Relaxed structures: Pm-3m SrMg(110) on Fd-3m ZnGa2O4(110)

2 cells of SrMg(110) on 1 of ZnGa2O4(110), with [1-10] along [1-10]; the film is strained by −0.4% and −0.4% in the plane and +0.1% along its normal. The learned potential PET-MAD placed the film on the substrate, for up to three pairs of terminations. DFT then relaxed up to 6 Å on each side of the interface, with the rest of the substrate held and the rest of the film rigid, and the same atoms of each slab alone.

The interface (28 Ga, 8 Mg, 56 O, 8 Sr and 14 Zn atoms), relaxed in r2SCAN+rVV10:
114
Lattice="5.8848 0 0 0 8.3223 0 0 0 44.8" pbc="T T F"
O 2.953 4.869 6.888
O 2.944 1.288 7.268
Ga 2.947 3.179 7.311
Zn 2.944 6.181 8.282
O 1.551 2.928 8.637
O 4.336 2.924 8.643
O 1.428 7.407 8.592
O 4.459 7.407 8.592
Ga 1.605 0.915 8.67
Ga 4.281 0.913 8.673
Zn 0 3.943 8.895
O 0.002 0.962 9.776
Ga 0.002 7.223 9.849
O 2.943 1.165 10.041
Ga 2.942 3.124 10.123
O 2.942 5.07 10.153
O 0.001 5.299 10.165
Zn 0 2.032 11.487
O 1.576 3.222 11.524
O 4.307 3.221 11.524
Ga 1.485 5.237 11.505
Ga 4.399 5.237 11.504
O 1.31 7.183 11.489
O 4.574 7.184 11.49
Zn 2.942 8.228 11.563
O 2.942 5.106 12.834
O 0 5.296 12.834
Ga 2.942 3.121 12.968
Ga 0 7.282 12.968
O 0 0.945 13.103
O 2.942 1.135 13.103
Ga 1.471 1.04 14.44
Ga 4.414 1.04 14.44
O 1.605 3.026 14.44
O 4.279 3.026 14.44
Zn 0 4.161 14.44
Zn 2.942 6.242 14.44
O 1.337 7.377 14.44
O 4.548 7.377 14.44
O 0 0.945 15.776
O 2.942 1.135 15.776
Ga 2.942 3.121 15.911
Ga 0 7.282 15.911
O 2.942 5.106 16.045
O 0 5.296 16.045
Zn 2.942 0 17.382
Zn 0 2.081 17.382
O 1.605 3.216 17.382
O 4.279 3.216 17.382
Ga 1.471 5.202 17.382
Ga 4.414 5.202 17.382
O 1.337 7.187 17.382
O 4.548 7.187 17.382
O 2.942 5.106 18.719
O 0 5.296 18.719
Ga 2.942 3.121 18.853
Ga 0 7.282 18.853
O 0 0.945 18.987
O 2.942 1.135 18.987
Ga 1.471 1.04 20.324
Ga 4.414 1.04 20.324
O 1.605 3.026 20.324
O 4.279 3.026 20.324
Zn 0 4.161 20.324
Zn 2.942 6.242 20.324
O 1.337 7.377 20.324
O 4.548 7.377 20.324
O 0 0.945 21.661
O 2.942 1.135 21.661
Ga 2.942 3.121 21.795
Ga 0 7.282 21.795
O 2.942 5.106 21.93
O 0 5.296 21.93
Ga 1.478 5.221 23.241
Ga 4.399 5.219 23.231
O 4.555 7.218 23.222
Zn 2.944 0.022 23.309
Zn 5.88 2.042 23.285
O 1.587 3.214 23.291
O 4.267 3.191 23.303
O 1.333 7.208 23.267
O 2.956 5.108 24.538
O 5.86 5.298 24.526
Ga 2.882 3.149 24.795
Ga 5.88 7.279 24.755
O 0.08 1.018 25.019
O 2.893 1.186 24.963
Zn 5.846 3.914 25.784
O 4.442 7.407 25.974
Ga 4.411 0.983 26.154
Zn 2.925 6.206 26.153
O 1.274 7.2 26.188
O 4.279 3 26.284
O 1.684 3.473 26.333
Ga 1.562 0.788 26.442
Ga 2.997 3.512 27.799
O 3.589 5.349 27.78
O 4.646 0.84 28
Sr 5.562 6.918 28.149
Sr 0.105 2.628 28.843
Mg 2.995 0.826 29.099
Mg 2.791 5.611 29.576
Mg 0.182 5.442 31.545
Mg 0.28 0.733 31.746
Sr 3.116 3.115 31.969
Sr 3.161 7.349 32.296
Sr 0.204 3.108 34.917
Sr 0.204 7.269 34.917
Mg 3.153 1.028 35.029
Mg 3.153 5.189 35.029
Mg 0.199 1.029 37.717
Mg 0.199 5.19 37.717
Sr 3.144 3.111 37.938
Sr 3.144 7.272 37.938

The strained slab of Pm-3m SrMg(110) alone (8 Mg and 8 Sr atoms), relaxed in r2SCAN+rVV10:
16
Lattice="5.8848 0 0 0 8.3223 0 0 0 22.4" pbc="T T F"
Sr 0.221 3.116 6.727
Sr 0.221 7.277 6.727
Mg 3.163 1.035 7.026
Mg 3.163 5.196 7.026
Mg 0.228 1.035 9.583
Mg 0.228 5.196 9.583
Sr 3.169 3.115 9.792
Sr 3.169 7.277 9.792
Sr 0.227 3.115 12.652
Sr 0.227 7.276 12.652
Mg 3.175 1.035 12.764
Mg 3.175 5.196 12.764
Mg 0.221 1.036 15.451
Mg 0.221 5.197 15.451
Sr 3.166 3.118 15.673
Sr 3.166 7.279 15.673
